Relaxed structures: P-3m1 Ti2O(01-11) on P63/mmc Ru(10-10)

3 cells of Ti2O(01-11) on 4 of Ru(10-10), with [1-101] along [2-42-3]; the film is strained by −0.9% and −3.5% in the plane and +1.2% along its normal. The learned potential PET-MAD placed the film on the substrate, for up to three pairs of terminations. DFT then relaxed up to 6 Å on each side of the interface, with the rest of the substrate held and the rest of the film rigid, and the same atoms of each slab alone.

The interface (18 O, 40 Ru and 36 Ti atoms), relaxed in r2SCAN+rVV10:
94
Lattice="5.3983 4.2669 0 -5.3983 4.2669 0 0 0 38.4" pbc="T T F"
Ru -2.698 3.196 7.412
Ru 0.001 3.196 7.412
Ru 2.7 3.196 7.412
Ru 0.001 7.463 7.412
Ru -4.047 5.33 8.074
Ru -1.348 5.33 8.074
Ru 1.352 5.33 8.074
Ru 4.051 5.33 8.074
Ru -1.35 3.199 9.597
Ru 1.349 3.199 9.597
Ru -1.35 7.466 9.597
Ru 1.349 7.466 9.597
Ru 0 1.065 10.367
Ru -2.699 5.332 10.367
Ru 0 5.332 10.367
Ru 2.699 5.332 10.367
Ru -2.7 3.2 11.951
Ru -0.001 3.2 11.951
Ru 2.698 3.2 11.951
Ru -0.001 7.466 11.951
Ru -4.048 5.333 12.711
Ru -1.348 5.343 12.736
Ru 1.35 5.332 12.71
Ru 4.05 5.322 12.736
Ru -1.353 3.198 14.271
Ru 1.359 3.199 14.279
Ru -1.348 7.465 14.334
Ru 1.345 7.465 14.283
Ru -0.017 1.057 15.038
Ru -2.678 5.338 15.039
Ru -0.016 5.34 15.038
Ru 2.721 5.325 15.039
Ru -2.726 3.198 16.523
Ru 0.049 3.198 16.53
Ru 2.688 3.198 16.684
Ru 0.002 7.465 16.683
Ru -1.337 1.138 17.33
Ru -1.337 5.257 17.329
Ru -4.048 5.305 17.394
Ru 1.351 5.356 17.394
Ti 0.138 3.196 19.041
Ti -2.849 3.196 19.133
Ti 2.616 4.581 19.374
Ti -2.782 6.076 19.374
Ti 0.097 0.34 19.476
Ti 0.097 6.051 19.476
O -1.353 1.814 19.604
O -1.353 4.577 19.605
O -1.353 7.462 19.753
Ti -1.717 1.792 21.64
Ti -1.716 4.595 21.641
O -0.165 0.37 21.738
Ti 3.697 3.193 21.715
O -0.165 6.02 21.738
Ti 1.33 1.802 21.811
O -0.2 3.195 21.838
Ti 1.33 4.589 21.811
Ti 1.349 7.463 21.794
Ti -0.519 3.192 23.916
Ti 4.894 4.615 23.904
Ti -0.504 6.035 23.904
O 1.013 1.771 24.008
O 1.013 4.617 24.008
O 1.016 7.461 23.995
Ti 2.538 3.204 24.145
Ti -2.86 4.627 24.145
Ti 2.538 6.049 24.145
Ti 0.675 1.746 26.159
Ti 0.675 4.59 26.159
Ti 0.675 7.435 26.159
O 2.199 3.188 26.291
O -3.199 4.611 26.291
O 2.199 6.033 26.291
Ti -1.67 3.189 26.419
Ti 3.728 4.612 26.419
Ti -1.67 6.034 26.419
Ti 1.888 3.18 28.411
Ti -3.511 4.603 28.411
Ti 1.888 6.025 28.411
O -2.013 3.187 28.539
O 3.385 4.609 28.539
O -2.013 6.031 28.539
Ti -0.5 1.768 28.703
Ti -0.5 4.612 28.703
Ti -0.5 7.457 28.703
Ti -2.203 3.187 30.63
Ti 3.196 4.609 30.63
Ti -2.203 6.032 30.63
Ti 0.74 3.197 30.87
Ti -4.659 4.619 30.87
Ti 0.74 6.042 30.87
O -0.697 1.771 30.975
O -0.697 4.615 30.975
O -0.697 7.46 30.975

The strained slab of P-3m1 Ti2O(01-11) alone (18 O and 36 Ti atoms), relaxed in r2SCAN+rVV10:
54
Lattice="5.3983 4.2669 0 -5.3983 4.2669 0 0 0 25.6" pbc="T T F"
O -1.452 1.756 6.952
Ti -2.914 3.178 7.048
O 3.946 3.178 6.952
O -1.452 4.6 6.952
Ti 2.484 4.6 7.048
Ti -2.914 6.023 7.048
Ti 0.011 0.334 7.337
Ti 0.012 3.178 7.336
Ti 0.012 6.023 7.336
Ti -1.675 1.754 9.236
Ti 3.723 3.177 9.236
Ti -1.675 4.599 9.236
O -0.163 0.333 9.414
O -0.163 3.178 9.414
O -0.163 6.022 9.414
Ti 1.371 1.756 9.532
Ti 1.371 4.601 9.532
Ti 1.371 7.446 9.532
Ti -0.499 3.174 11.527
Ti 4.899 4.597 11.527
Ti -0.499 6.019 11.527
O 1.03 1.754 11.66
O 1.03 4.598 11.66
O 1.03 7.443 11.66
Ti 2.562 3.185 11.789
Ti -2.837 4.607 11.789
Ti 2.562 6.03 11.789
Ti 0.698 1.726 13.802
Ti 0.698 4.571 13.802
Ti 0.698 7.416 13.802
O 2.222 3.169 13.934
O -3.176 4.592 13.934
O 2.222 6.014 13.934
Ti -1.647 3.17 14.062
Ti 3.751 4.592 14.062
Ti -1.647 6.015 14.062
Ti 1.911 3.161 16.054
Ti -3.487 4.583 16.054
Ti 1.911 6.006 16.054
O -1.99 3.168 16.182
O 3.408 4.59 16.182
O -1.99 6.012 16.182
Ti -0.477 1.748 16.346
Ti -0.477 4.593 16.346
Ti -0.477 7.438 16.346
Ti -2.179 3.168 18.273
Ti 3.219 4.59 18.273
Ti -2.179 6.013 18.273
Ti 0.763 3.178 18.514
Ti -4.635 4.6 18.514
Ti 0.763 6.023 18.514
O -0.673 1.752 18.618
O -0.673 4.596 18.618
O -0.673 7.441 18.618
